Relaxed structures from a DFT study of Cd on Ga's site in GaAl7N8 (Cm)

They can include metastable forms and reference structures, such as a clean host or a free molecule. Learned potentials proposed many of the starting structures, and made any amorphous part.

A periodic cell (Al28CdGa3N32, charge -1), relaxed in r2SCAN:
64
Lattice="-5.0094 -6.2314 -5.3961 5.0094 -6.2314 5.3961 -5.0098 -6.2314 5.3975" pbc="T T T"
Al -4.993 -7.818 -2.68
N -4.371 -9.372 -1.814
Al -2.48 -9.355 -1.796
N -4.416 -6.229 -1.806
Al -2.513 -6.23 -1.805
Al -2.479 -3.105 -1.796
N -6.908 -12.461 0.003
Al -4.978 -12.461 0.005
Ga -5.016 -9.353 -0.006
N -1.893 -9.351 0.006
N -6.953 -9.333 -0.012
Al -4.991 -6.229 -0.005
N -1.957 -6.23 -0.002
N -1.893 -3.108 0.007
Al -7.493 -10.888 0.919
N -4.432 -10.918 0.944
Al -2.538 -10.895 0.909
N -4.388 -7.773 0.883
Al -2.5 -7.796 0.9
N 0.623 -7.788 0.912
Al -2.5 -4.664 0.9
N 0.622 -4.672 0.912
N 0.695 -10.695 1.029
N 0.695 -1.765 1.029
N -6.892 -14.017 2.726
Al -5.006 -14.02 2.717
N -1.894 -14.025 2.7
N -6.891 -10.906 2.727
Al -5.005 -10.902 2.717
N -1.894 -10.897 2.699
Al 0.016 -10.873 2.716
Al -4.991 -7.784 2.666
N -1.879 -7.81 2.686
Al 0.008 -7.794 2.688
Al 0.008 -4.666 2.688
N -1.879 -4.649 2.686
N -4.295 -6.229 3.335
N -4.413 -15.582 3.596
Al -2.509 -15.579 3.591
N -4.371 -12.461 3.558
Al -2.475 -12.461 3.59
N -4.413 -9.34 3.597
Al -2.509 -9.343 3.59
N 0.639 -9.319 3.582
Al -2.461 -6.23 3.569
N 0.557 -6.23 3.571
Al 2.46 -6.23 3.579
Al -4.988 -15.56 5.413
Ga -5.013 -12.462 5.389
N -1.889 -12.461 5.393
Al -4.987 -9.363 5.413
N -1.944 -9.358 5.384
Ga -0.007 -9.338 5.39
N 2.795 -6.23 5.39
Cd 4.984 -6.23 5.38
Al -2.498 -14.013 6.294
Al -2.498 -10.909 6.293
N 0.621 -10.918 6.279
Al -2.484 -7.803 6.315
N 0.577 -7.774 6.34
Al 2.471 -7.796 6.305
N -1.893 -14.011 8.089
N -1.893 -10.911 8.088
Al 0.018 -10.906 8.062

A periodic cell (Al28CdGa3N32, charge +1, atomic moments summing to 1.5 μB), relaxed in r2SCAN:
64
Lattice="-5.0094 -6.2314 -5.3961 5.0094 -6.2314 5.3961 -5.0098 -6.2314 5.3975" pbc="T T T"
Al -5.012 -7.812 -2.63
Al -7.519 -9.353 -1.805
N -4.369 -9.371 -1.82
Al -2.477 -9.351 -1.801
N -4.41 -6.23 -1.807
Al -2.505 -6.23 -1.799
Al -2.477 -3.109 -1.8
Al -5.02 -12.461 0.001
N -2.181 -12.462 0.004
Ga -5.013 -9.353 -0.009
N -1.896 -9.353 0.003
N -6.962 -9.341 -0.005
Al -4.991 -6.229 -0.003
N -1.949 -6.23 -0.002
N -1.896 -3.107 0.004
Al -7.461 -10.891 0.925
N -4.423 -10.935 0.928
Al -2.538 -10.856 0.938
N -4.387 -7.776 0.876
Al -2.498 -7.789 0.896
N 0.629 -7.8 0.923
Al -2.499 -4.671 0.897
N 0.629 -4.66 0.923
N 0.674 -10.7 1.04
N 0.675 -1.76 1.04
Al -4.997 -7.803 2.643
N -6.892 -14.015 2.718
Al -4.999 -14.011 2.715
N -1.896 -14.024 2.709
N -6.893 -10.907 2.717
Al -4.999 -10.91 2.715
N -1.897 -10.898 2.708
N -1.882 -7.804 2.687
Al 0.008 -7.792 2.698
N -1.882 -4.655 2.687
Al 0.008 -4.668 2.698
Al -0.004 -10.879 2.766
N -4.324 -6.229 3.34
Al 2.476 -6.23 3.537
N -4.414 -15.582 3.59
N -4.375 -12.461 3.564
Al -2.483 -12.461 3.604
N -4.414 -9.34 3.59
Al -2.51 -9.337 3.591
N 0.64 -9.319 3.576
Al -2.46 -6.229 3.552
N 0.576 -6.23 3.595
Cd -4.98 -6.23 5.349
Al -5.013 -15.532 5.376
Ga -5.017 -12.462 5.384
N -1.887 -12.461 5.397
Al -5.013 -9.391 5.376
N -1.952 -9.35 5.39
Ga -0.004 -9.338 5.387
N -1.935 -6.23 5.39
Al -2.487 -14.009 6.296
Al -2.487 -10.913 6.296
N 0.622 -10.915 6.272
Al -2.451 -7.8 6.322
N 0.586 -7.756 6.324
Al 2.472 -7.835 6.335
Al 0.012 -10.887 8.039
N -1.889 -14.017 8.091
N -1.889 -10.906 8.09

A periodic cell (Al28CdGa3N32, charge +3), relaxed in r2SCAN:
64
Lattice="-5.0094 -6.2314 -5.3961 5.0094 -6.2314 5.3961 -5.0098 -6.2314 5.3975" pbc="T T T"
N -3.986 -6.905 -3.99
N -3.986 -5.573 -3.99
Al -5.043 -7.704 -2.487
N -4.399 -9.327 -1.878
Al -7.521 -9.356 -1.818
Al -2.522 -9.364 -1.84
Al -2.527 -6.231 -1.717
N -4.426 -6.232 -1.565
N -7.025 -9.379 -0.003
N -1.922 -9.364 -0.011
Ga -5.043 -9.341 -0.033
N -1.938 -6.231 0.046
Ga -0.006 -6.227 0.003
N -1.92 -3.097 -0.012
Al -7.249 -10.996 0.88
N -4.462 -10.907 0.909
Al -2.586 -10.881 0.926
N -4.418 -7.804 0.9
Al -2.545 -7.786 0.922
N 0.614 -7.836 0.909
Al -2.542 -4.672 0.92
N 0.615 -4.618 0.911
Al -5.013 -7.808 2.645
N -6.909 -13.999 2.736
Al -5.005 -13.986 2.671
N -1.891 -14.012 2.688
N -6.911 -10.925 2.737
Al -5.008 -10.933 2.676
N -1.893 -10.912 2.688
N -1.898 -7.827 2.672
Al -0.031 -7.813 2.67
N -1.898 -4.633 2.672
Al -0.031 -4.647 2.673
Al -0.034 -10.992 2.91
N -4.259 -6.227 3.289
N 0.61 -9.365 3.512
Al -2.412 -6.23 3.529
N 0.551 -6.23 3.483
Al 2.407 -6.232 3.508
N -4.424 -15.567 3.561
N -4.389 -12.461 3.561
Al -2.501 -12.462 3.611
N -4.423 -9.355 3.565
Al -2.512 -9.336 3.58
Al 2.488 -9.329 3.557
Al -5.147 -15.267 5.195
Al -5.143 -9.64 5.201
N -1.748 -6.232 5.29
Al 0.132 -6.23 5.316
N -1.943 -12.462 5.419
N -2.011 -9.315 5.393
Ga -0.03 -9.348 5.358
N 2.694 -6.229 5.384
Al -0.046 -12.462 5.529
Al -2.507 -14.033 6.299
Al -2.506 -10.891 6.299
N 0.594 -10.886 6.288
N 0.554 -7.783 6.302
Al 2.434 -7.81 6.318
Al -2.243 -7.701 6.273
Al -0.001 -10.88 8.027
N -1.903 -14.017 8.087
N -1.901 -10.907 8.086
Cd -0.271 -12.394 10.466

A periodic cell (Al28CdGa3N32, atomic moments summing to 0.7 μB), relaxed in r2SCAN:
64
Lattice="-5.0094 -6.2314 -5.3961 5.0094 -6.2314 5.3961 -5.0098 -6.2314 5.3975" pbc="T T T"
Al -4.992 -7.809 -2.666
N -4.369 -9.365 -1.818
Al -7.513 -9.345 -1.812
Al -2.477 -9.348 -1.803
N -4.406 -6.226 -1.808
Al -2.502 -6.228 -1.801
Al -2.466 -3.095 -1.796
Al -4.981 -12.453 -0.001
N -2.18 -12.43 -0.007
N -6.965 -9.334 -0.01
Ga -5.017 -9.348 -0.009
N -1.897 -9.346 0.003
Al -4.986 -6.224 -0.005
N -1.945 -6.224 -0.001
N -1.881 -3.096 0.007
Al -7.453 -10.896 0.921
N -4.438 -10.914 0.939
Al -2.55 -10.874 0.917
N -4.386 -7.769 0.877
Al -2.497 -7.787 0.897
N 0.631 -7.8 0.916
Al -2.49 -4.658 0.897
N 0.634 -4.66 0.914
N 0.69 -10.69 1.041
N 0.716 -1.743 1.03
N -6.88 -14.012 2.725
Al -4.994 -14.01 2.711
N -1.886 -14.018 2.7
N -6.893 -10.9 2.725
Al -5.002 -10.898 2.717
N -1.895 -10.891 2.698
Al -4.989 -7.787 2.652
N -1.872 -7.807 2.681
Al 0.012 -7.787 2.692
Al 0.013 -4.661 2.69
N -1.876 -4.649 2.686
Al 0 -10.876 2.755
N -4.296 -6.227 3.34
N -4.408 -15.581 3.588
N -4.368 -12.455 3.559
Al -2.474 -12.456 3.591
N -4.408 -9.333 3.592
Al -2.504 -9.335 3.589
N 0.652 -9.317 3.569
Al -2.451 -6.232 3.558
N 0.569 -6.224 3.574
Al 2.47 -6.217 3.566
Al -5.011 -15.539 5.379
Ga -5.01 -12.458 5.383
N -1.883 -12.458 5.39
Al -4.985 -9.359 5.395
N -1.93 -9.354 5.379
Ga 0.006 -9.333 5.385
N -1.902 -6.231 5.393
Al -2.485 -14.005 6.295
Al -2.483 -10.905 6.29
N 0.632 -10.912 6.274
Al -2.449 -7.807 6.318
N 0.598 -7.761 6.328
Al 2.488 -7.788 6.309
Al 0.019 -10.898 8.048
N -1.886 -14.002 8.089
N -1.886 -10.902 8.085
Cd -0.009 -12.47 10.758

A periodic cell (Al28CdGa3N32, charge +2, atomic moments summing to 0.7 μB), relaxed in r2SCAN:
64
Lattice="-5.0094 -6.2314 -5.3961 5.0094 -6.2314 5.3961 -5.0098 -6.2314 5.3975" pbc="T T T"
N -4.07 -6.951 -4.049
N -4.066 -5.511 -4.046
Al -5.027 -7.686 -2.529
N -4.398 -9.321 -1.884
Al -7.518 -9.36 -1.809
Al -2.513 -9.353 -1.836
Al -2.525 -6.229 -1.745
N -4.419 -6.23 -1.572
N -7.03 -9.392 0.01
Ga -5.049 -9.352 -0.035
N -1.915 -9.367 -0.006
N -1.943 -6.229 0.038
Ga -0.01 -6.229 -0.004
N -1.914 -3.091 -0.006
Al -7.325 -11.012 0.913
N -4.447 -10.905 0.916
Al -2.571 -10.886 0.929
N -4.415 -7.81 0.889
Al -2.538 -7.788 0.915
N 0.615 -7.841 0.906
Al -2.537 -4.669 0.915
N 0.615 -4.617 0.906
Al -5.006 -7.807 2.635
N -6.882 -14.007 2.749
Al -5.003 -13.993 2.683
N -1.892 -14.016 2.702
N -6.881 -10.914 2.749
Al -5.002 -10.928 2.684
N -1.892 -10.904 2.701
N -1.889 -7.825 2.67
Al -0.023 -7.814 2.672
N -1.89 -4.633 2.67
Al -0.023 -4.644 2.672
Al -0.017 -11.005 2.868
N -4.252 -6.228 3.252
N 0.612 -9.369 3.512
Al -2.414 -6.229 3.535
N 0.547 -6.229 3.49
Al 2.407 -6.229 3.52
N -4.414 -15.577 3.569
N -4.371 -12.461 3.565
Al -2.487 -12.46 3.617
N -4.413 -9.343 3.569
Al -2.508 -9.329 3.587
Al 2.497 -9.336 3.561
Al -5.125 -15.322 5.218
Al -5.124 -9.598 5.218
N -1.76 -6.229 5.305
Al 0.122 -6.229 5.334
N -1.937 -12.461 5.43
N -2.019 -9.298 5.406
Ga -0.039 -9.338 5.361
N 2.69 -6.229 5.383
Al -0.034 -12.461 5.518
Al -2.504 -14.037 6.302
Al -2.505 -10.884 6.302
N 0.595 -10.88 6.284
N 0.564 -7.785 6.311
Al 2.439 -7.803 6.326
Al -2.317 -7.678 6.309
Al 0.003 -10.882 8.03
N -1.901 -14.015 8.09
N -1.901 -10.905 8.089
Cd -0.265 -12.456 10.443

A periodic cell (Al28CdGa3N32, charge -3), relaxed in r2SCAN:
64
Lattice="-5.0094 -6.2314 -5.3961 5.0094 -6.2314 5.3961 -5.0098 -6.2314 5.3975" pbc="T T T"
Al -4.99 -7.8 -2.707
N -4.382 -9.363 -1.808
Al -2.497 -9.353 -1.797
N -4.426 -6.23 -1.789
Al -2.524 -6.231 -1.786
Al -2.498 -3.107 -1.798
N -6.811 -12.463 0.003
Al -4.781 -12.456 0.008
N -2.856 -12.445 -0.004
Al 0.006 -9.403 0.014
N -6.96 -9.327 -0.033
Ga -5.035 -9.32 0
N -1.918 -9.348 0.011
N -1.972 -6.231 0.014
Ga -0.018 -6.229 -0.002
N -1.922 -3.117 0.008
Al 0.004 -3.047 0.017
Al -7.433 -10.907 0.913
Al -2.58 -10.901 0.903
N -4.416 -7.753 0.902
Al -2.529 -7.793 0.917
N 0.601 -7.818 0.871
Al -2.527 -4.667 0.916
N 0.601 -4.642 0.872
N -4.506 -10.812 1.012
N 0.773 -10.705 1.041
N 0.805 -1.786 1.068
Al -5.013 -14.041 2.747
N -1.903 -14.021 2.7
N -1.904 -10.899 2.697
Al 0.016 -10.896 2.682
N -1.865 -7.841 2.675
Al 0.008 -7.813 2.652
Al -5.002 -7.744 2.725
N -1.863 -4.617 2.675
Al 0.01 -4.647 2.654
N -6.885 -14.009 2.763
N -6.898 -10.914 2.757
Al -5.024 -10.878 2.754
N -4.155 -6.223 3.272
N 0.507 -6.231 3.442
N -4.416 -15.6 3.612
Al -2.517 -15.577 3.584
N -4.377 -12.46 3.561
Al -2.485 -12.46 3.581
N -4.415 -9.323 3.616
Al -2.517 -9.344 3.588
N 0.628 -9.332 3.576
Al -2.367 -6.229 3.572
Al 2.473 -6.231 3.604
Cd 4.871 -6.26 5.343
N -1.912 -12.46 5.39
Al -0.004 -12.461 5.405
N -1.937 -9.368 5.362
Ga -0.013 -9.365 5.39
Al -2.525 -14.029 6.279
Al -2.524 -10.89 6.281
N 0.597 -10.935 6.291
Al -2.406 -7.793 6.315
Al 2.463 -7.767 6.285
N 0.522 -7.871 6.399
N -1.92 -14.024 8.064
N -1.915 -10.9 8.068
Al 0.013 -10.941 8.107

A periodic cell (Al56CdGa7N64, charge -1), relaxed in r2SCAN:
128
Lattice="-10.0192 -6.2314 0.0014 10.0192 -6.2314 -0.0014 -0.0004 -6.2314 10.7936" pbc="T T T"
N -1.907 -9.346 0.005
Al 0.012 -9.329 0.018
N -6.92 -6.232 0.004
Al -5.016 -6.231 0.003
Al 5.045 -6.231 0.003
N -1.907 -3.118 0.005
Al 0.012 -3.134 0.018
Al -2.542 -10.898 0.911
Al 2.511 -10.889 0.919
Al -7.508 -7.806 0.92
N -4.394 -7.752 0.925
Al -2.501 -7.793 0.905
N 0.617 -7.79 0.922
Al 2.512 -7.785 0.901
N 5.584 -7.782 0.94
Al 7.478 -7.797 0.909
N -4.394 -4.71 0.924
Al -2.501 -4.669 0.905
N 0.617 -4.672 0.922
Al 2.512 -4.678 0.902
N 5.584 -4.68 0.94
N 0.683 -10.698 1.028
N 0.683 -1.764 1.028
N -1.905 -10.902 2.703
Al 0.005 -10.883 2.714
N 3.135 -10.91 2.716
N -6.884 -7.784 2.717
Al -4.997 -7.786 2.707
N -1.896 -7.796 2.7
Al 0.01 -7.793 2.701
N 3.097 -7.788 2.708
Al 4.995 -7.793 2.708
N 8.114 -7.793 2.702
Al -4.997 -4.677 2.707
N -1.896 -4.668 2.7
Al 0.01 -4.67 2.702
N 3.097 -4.675 2.709
Al 4.995 -4.669 2.708
Al 0.005 -1.58 2.713
Al -2.493 -12.463 3.592
N 0.593 -12.463 3.6
Al 2.499 -12.463 3.59
Al -2.511 -9.351 3.594
Al 2.513 -9.354 3.601
Al -7.506 -9.34 3.603
N -4.415 -9.347 3.602
N 0.621 -9.335 3.59
N 5.605 -9.347 3.601
Al 7.508 -9.343 3.592
N -4.366 -6.231 3.564
Al -2.472 -6.232 3.599
N 0.588 -6.232 3.6
Al 2.487 -6.232 3.597
N 5.624 -6.231 3.56
N 0.621 -3.128 3.591
N -1.902 -12.463 5.398
Al 0.006 -12.462 5.394
N 3.054 -12.463 5.396
N 3.111 -9.351 5.401
N -6.908 -9.343 5.403
Al -5.005 -9.347 5.399
N -1.964 -9.349 5.397
Ga -0.009 -9.349 5.399
Al 5.015 -9.346 5.397
N 8.055 -9.346 5.396
Ga 10.01 -9.345 5.398
Ga -5.012 -6.231 5.394
N -1.902 -6.231 5.403
Al 0.008 -6.231 5.402
N 3.048 -6.231 5.399
Ga 5.002 -6.231 5.398
Al -2.5 -14.017 6.303
N 0.609 -13.984 6.321
Al 2.502 -14.023 6.302
Al -7.515 -10.897 6.308
N -4.391 -10.873 6.319
Al -2.5 -10.909 6.302
N 0.609 -10.94 6.32
Al 2.502 -10.902 6.302
N 5.622 -10.871 6.317
Al 7.517 -10.908 6.305
N -4.398 -7.822 6.317
Al -2.503 -7.786 6.307
N 0.614 -7.774 6.295
Al 2.504 -7.797 6.306
N 5.628 -7.82 6.317
N 0.614 -4.688 6.294
Al -4.997 -14.028 8.098
N -1.895 -14.015 8.098
Al 0.007 -14.021 8.1
N 3.102 -14.03 8.093
N -6.883 -10.888 8.092
Al -4.997 -10.898 8.098
N -1.895 -10.911 8.097
Al 0.007 -10.905 8.1
N 3.102 -10.896 8.093
Al 4.999 -10.899 8.092
N 8.117 -10.911 8.094
Al -5.02 -7.795 8.093
N -1.902 -7.784 8.096
Al 0.007 -7.782 8.075
N 3.137 -7.806 8.09
Al 0.008 -4.681 8.074
N 0.703 -6.232 8.752
Al -2.478 -15.585 8.996
N 0.588 -15.579 8.993
Al 2.493 -15.584 8.989
Al -7.487 -12.463 8.97
N -4.416 -12.463 8.995
Al -2.514 -12.463 8.991
N 0.628 -12.463 8.955
Al 2.529 -12.463 8.993
N 5.558 -12.463 8.964
Al 7.464 -12.463 8.981
N 5.645 -9.351 8.953
N -4.374 -9.343 8.955
Al -2.478 -9.342 8.996
N 0.588 -9.346 8.993
Al 2.493 -9.341 8.99
N 3.065 -15.573 10.78
N -1.962 -12.463 10.79
Ga -0.005 -12.463 10.79
N 3.12 -12.463 10.792
N 7.81 -12.463 10.788
Cd 9.993 -12.463 10.788
Ga -5.017 -9.352 10.789
N 3.065 -9.354 10.78
Ga 5.002 -9.341 10.787

A periodic cell (Al28CdGa3N32, net moment 1 μB), relaxed in HSE06:
64
Lattice="-5.0094 -6.2314 -5.3961 5.0094 -6.2314 5.3961 -5.0098 -6.2314 5.3975" pbc="T T T"
Al -4.994 -7.811 -2.672
N -4.372 -9.364 -1.817
Al -7.512 -9.344 -1.811
Al -2.481 -9.346 -1.808
N -4.408 -6.23 -1.804
Al -2.502 -6.228 -1.802
Al -2.465 -3.097 -1.798
Al -4.972 -12.458 -0.002
N -2.162 -12.437 -0.001
N -6.952 -9.333 -0.01
Ga -5.008 -9.343 -0.008
N -1.899 -9.347 0
Al -4.987 -6.224 -0.001
N -1.946 -6.224 -0.001
N -1.886 -3.095 0.004
Al -7.416 -10.896 0.915
N -4.435 -10.914 0.94
Al -2.545 -10.882 0.914
N -4.386 -7.765 0.887
Al -2.496 -7.786 0.9
N 0.63 -7.813 0.91
Al -2.491 -4.656 0.898
N 0.629 -4.664 0.912
N 0.705 -10.687 1.031
N 0.702 -1.722 1.025
N -6.883 -14.009 2.721
Al -4.997 -14.009 2.704
N -1.89 -14.019 2.701
N -6.888 -10.902 2.722
Al -4.995 -10.896 2.722
N -1.896 -10.894 2.7
Al -4.986 -7.777 2.666
N -1.875 -7.803 2.684
Al 0.011 -7.79 2.688
Al 0.013 -4.662 2.689
N -1.874 -4.644 2.684
Al -0.007 -10.89 2.763
N -4.295 -6.212 3.36
N -4.408 -15.577 3.584
N -4.369 -12.458 3.561
Al -2.475 -12.461 3.595
N -4.408 -9.329 3.6
Al -2.505 -9.333 3.592
N 0.649 -9.326 3.56
Al -2.45 -6.222 3.559
N 0.568 -6.228 3.57
Al 2.47 -6.217 3.575
Cd -5.031 -6.271 5.348
Al -5.021 -15.531 5.357
Ga -5.01 -12.457 5.385
N -1.885 -12.459 5.394
Al -4.987 -9.357 5.407
N -1.934 -9.352 5.382
Ga 0.002 -9.335 5.384
N -1.897 -6.228 5.392
Al -2.483 -14.009 6.297
Al -2.488 -10.905 6.291
N 0.627 -10.91 6.274
Al -2.46 -7.8 6.315
N 0.593 -7.766 6.324
Al 2.484 -7.786 6.309
Al 0.019 -10.896 8.049
N -1.886 -14.002 8.092
N -1.889 -10.902 8.086

A periodic cell (Al28CdGa3N32, charge -1), relaxed in HSE06:
64
Lattice="-5.0094 -6.2314 -5.3961 5.0094 -6.2314 5.3961 -5.0098 -6.2314 5.3975" pbc="T T T"
Al -4.992 -7.815 -2.685
N -4.373 -9.37 -1.814
Al -2.48 -9.353 -1.797
N -4.415 -6.23 -1.804
Al -2.512 -6.23 -1.803
Al -2.48 -3.107 -1.797
N -6.904 -12.461 0.003
Al -4.974 -12.461 0.004
Ga -5.017 -9.353 -0.007
N -1.896 -9.351 0.006
N -6.952 -9.334 -0.012
Al -4.992 -6.23 -0.003
N -1.957 -6.23 0
N -1.896 -3.109 0.006
Al -7.494 -10.89 0.918
N -4.429 -10.916 0.943
Al -2.534 -10.897 0.908
N -4.392 -7.775 0.886
Al -2.501 -7.796 0.902
N 0.619 -7.789 0.907
Al -2.501 -4.664 0.902
N 0.619 -4.67 0.907
N 0.691 -10.711 1.019
N 0.69 -1.749 1.02
N -6.892 -14.015 2.725
Al -5.005 -14.021 2.717
N -1.895 -14.025 2.7
N -6.892 -10.907 2.725
Al -5.005 -10.902 2.717
N -1.895 -10.898 2.7
Al 0.018 -10.876 2.711
Al -4.992 -7.782 2.671
N -1.879 -7.809 2.687
Al 0.009 -7.794 2.686
N -1.879 -4.65 2.687
Al 0.009 -4.665 2.686
N -4.302 -6.23 3.354
N -4.413 -15.583 3.597
Al -2.508 -15.579 3.59
N -4.373 -12.461 3.56
Al -2.474 -12.461 3.591
N -4.413 -9.34 3.597
Al -2.508 -9.343 3.59
N 0.636 -9.321 3.582
Al -2.463 -6.23 3.571
N 0.559 -6.23 3.569
Al 2.464 -6.23 3.581
Al -4.989 -15.566 5.412
Ga -5.016 -12.461 5.388
N -1.891 -12.461 5.395
Al -4.989 -9.357 5.413
N -1.943 -9.356 5.384
Ga -0.008 -9.338 5.389
N 2.818 -6.23 5.39
Cd 4.989 -6.23 5.381
Al -2.499 -14.015 6.294
Al -2.499 -10.908 6.293
N 0.618 -10.916 6.282
Al -2.484 -7.801 6.314
N 0.58 -7.775 6.339
Al 2.476 -7.793 6.305
N -1.896 -14.013 8.089
N -1.896 -10.909 8.089
Al 0.017 -10.909 8.067

A periodic cell (Al28CdGa3N32, net moment 1 μB), relaxed in HSE06:
64
Lattice="-5.0094 -6.2314 -5.3961 5.0094 -6.2314 5.3961 -5.0098 -6.2314 5.3975" pbc="T T T"
Al -4.994 -7.813 -2.669
Al -7.514 -9.355 -1.801
N -4.371 -9.37 -1.816
Al -2.478 -9.347 -1.802
N -4.41 -6.23 -1.804
Al -2.507 -6.23 -1.807
Al -2.478 -3.113 -1.802
Al -5.016 -12.461 0.001
Ga -5.009 -9.355 -0.009
N -6.951 -9.346 -0.006
N -1.893 -9.341 -0.001
Al -4.99 -6.23 -0.001
N -1.953 -6.23 -0.006
N -1.893 -3.119 -0.001
Al -7.498 -10.887 0.923
N -4.403 -10.937 0.929
Al -2.515 -10.844 0.938
N -4.386 -7.779 0.885
Al -2.496 -7.787 0.899
N 0.626 -7.789 0.909
Al -2.496 -4.673 0.899
N 0.626 -4.671 0.909
N 0.663 -10.708 1.018
N 0.663 -1.752 1.018
N -6.889 -14.015 2.714
Al -4.996 -14.017 2.715
N -1.892 -14.027 2.711
N -6.889 -10.908 2.713
Al -4.996 -10.906 2.714
N -1.892 -10.895 2.711
Al 0.015 -10.879 2.727
Al -4.995 -7.797 2.66
N -1.878 -7.801 2.69
Al 0.016 -7.795 2.685
N -1.877 -4.659 2.69
Al 0.016 -4.665 2.685
N -4.328 -6.23 3.349
Al 2.479 -6.23 3.523
N -4.408 -15.58 3.595
N -4.371 -12.461 3.559
Al -2.474 -12.461 3.6
N -4.408 -9.342 3.595
Al -2.505 -9.336 3.596
N 0.638 -9.322 3.58
Al -2.469 -6.23 3.559
N 0.584 -6.23 3.591
Al -4.993 -15.549 5.405
Ga -5.012 -12.461 5.388
N -1.886 -12.461 5.396
Al -4.993 -9.374 5.405
N -1.941 -9.345 5.391
Ga 0.001 -9.336 5.387
Cd -4.946 -6.23 5.382
N -1.925 -6.23 5.395
N 2.825 -6.23 5.395
Al -2.493 -14.015 6.287
Al -2.493 -10.908 6.287
N 0.623 -10.913 6.281
Al -2.489 -7.804 6.319
N 0.607 -7.754 6.325
Al 2.494 -7.847 6.335
N -1.893 -14.02 8.085
N -1.893 -10.902 8.085
Al 0.014 -10.895 8.056

A periodic cell (Al28CdGa3N32, charge +1, net moment 2 μB), relaxed in HSE06:
64
Lattice="-5.0094 -6.2314 -5.3961 5.0094 -6.2314 5.3961 -5.0098 -6.2314 5.3975" pbc="T T T"
Al -5.019 -7.806 -2.628
Al -7.521 -9.358 -1.799
N -4.373 -9.365 -1.824
Al -2.481 -9.351 -1.803
N -4.413 -6.23 -1.802
Al -2.507 -6.23 -1.799
Al -2.481 -3.109 -1.803
N -2.155 -12.461 0.012
Ga -5.012 -9.354 -0.01
N -1.901 -9.352 0.002
N -6.958 -9.346 -0.003
Al -4.994 -6.23 0.002
N -1.951 -6.23 -0.001
Ga -0.009 -6.23 -0.01
N -1.9 -3.107 0.002
Al -7.451 -10.893 0.926
N -4.417 -10.933 0.929
Al -2.534 -10.851 0.945
N -4.39 -7.778 0.879
Al -2.501 -7.788 0.898
N 0.625 -7.807 0.917
Al -2.501 -4.672 0.898
N 0.625 -4.653 0.917
N 0.669 -10.716 1.035
N 0.669 -1.744 1.035
Al -4.999 -7.799 2.647
N -6.892 -14.015 2.718
Al -4.999 -14.013 2.717
N -1.901 -14.027 2.714
N -6.893 -10.908 2.718
Al -4.999 -10.909 2.717
N -1.901 -10.896 2.714
N -1.881 -7.804 2.687
Al 0.008 -7.797 2.694
N -1.881 -4.655 2.687
Al 0.008 -4.663 2.694
Al -0.01 -10.885 2.768
N -4.322 -6.23 3.345
Al -2.461 -6.23 3.546
Al 2.477 -6.23 3.53
N -4.415 -15.585 3.592
N -4.378 -12.461 3.567
Al -2.487 -12.461 3.605
N -4.415 -9.337 3.592
Al -2.511 -9.333 3.597
N 0.636 -9.326 3.573
N 0.583 -6.23 3.589
Cd -4.951 -6.23 5.33
Al -5.022 -15.535 5.373
N -1.891 -12.461 5.399
Al -5.022 -9.387 5.373
N -1.949 -9.345 5.393
Ga -0.003 -9.337 5.386
N -1.929 -6.23 5.39
Al 0.003 -6.23 5.395
Al -2.49 -14.015 6.292
Al -2.49 -10.908 6.292
N 0.619 -10.913 6.275
Al -2.441 -7.798 6.323
N 0.593 -7.758 6.325
Al 2.476 -7.839 6.341
Al 0.01 -10.892 8.043
N -1.893 -14.016 8.089
N -1.893 -10.906 8.089

A periodic cell (Al28CdGa3N32, charge +3), relaxed in HSE06:
64
Lattice="-5.0094 -6.2314 -5.3961 5.0094 -6.2314 5.3961 -5.0098 -6.2314 5.3975" pbc="T T T"
N -3.993 -6.882 -3.999
N -3.992 -5.584 -3.998
Al -5.051 -7.703 -2.485
N -4.402 -9.324 -1.88
Al -7.521 -9.356 -1.816
Al -2.521 -9.36 -1.844
Al -2.52 -6.23 -1.726
N -4.426 -6.231 -1.569
N -7.016 -9.376 -0.004
N -1.923 -9.365 -0.014
Ga -5.038 -9.34 -0.033
N -1.935 -6.23 0.041
Ga 0 -6.228 0.016
N -1.923 -3.095 -0.014
Al -7.239 -10.99 0.878
N -4.459 -10.907 0.909
Al -2.578 -10.883 0.926
N -4.418 -7.804 0.902
Al -2.545 -7.786 0.92
N 0.613 -7.843 0.906
Al -2.543 -4.672 0.919
N 0.613 -4.613 0.907
Al -5.013 -7.807 2.646
N -6.908 -14 2.731
Al -5.005 -13.988 2.675
N -1.896 -14.009 2.692
N -6.908 -10.922 2.732
Al -5.006 -10.932 2.678
N -1.897 -10.913 2.692
N -1.9 -7.826 2.67
Al -0.033 -7.814 2.67
N -1.9 -4.632 2.67
Al -0.033 -4.645 2.671
Al -0.042 -10.99 2.911
N -4.269 -6.228 3.309
N 0.607 -9.367 3.513
Al -2.415 -6.229 3.527
N 0.552 -6.23 3.481
Al 2.406 -6.23 3.507
N -4.423 -15.569 3.569
N -4.393 -12.461 3.571
Al -2.505 -12.461 3.616
N -4.422 -9.352 3.571
Al -2.512 -9.334 3.58
Al 2.488 -9.331 3.553
Al -5.153 -15.273 5.195
Al -5.152 -9.642 5.198
N -1.749 -6.23 5.291
Al 0.137 -6.23 5.313
N -1.943 -12.461 5.421
N -2.005 -9.315 5.391
Ga -0.028 -9.349 5.361
N 2.719 -6.229 5.383
Al -0.045 -12.461 5.531
Al -2.505 -14.034 6.298
Al -2.504 -10.888 6.297
N 0.592 -10.886 6.294
N 0.553 -7.783 6.304
Al 2.434 -7.807 6.32
Al -2.232 -7.702 6.272
Al -0.002 -10.882 8.037
N -1.905 -14.017 8.087
N -1.904 -10.906 8.086
Cd -0.28 -12.435 10.449
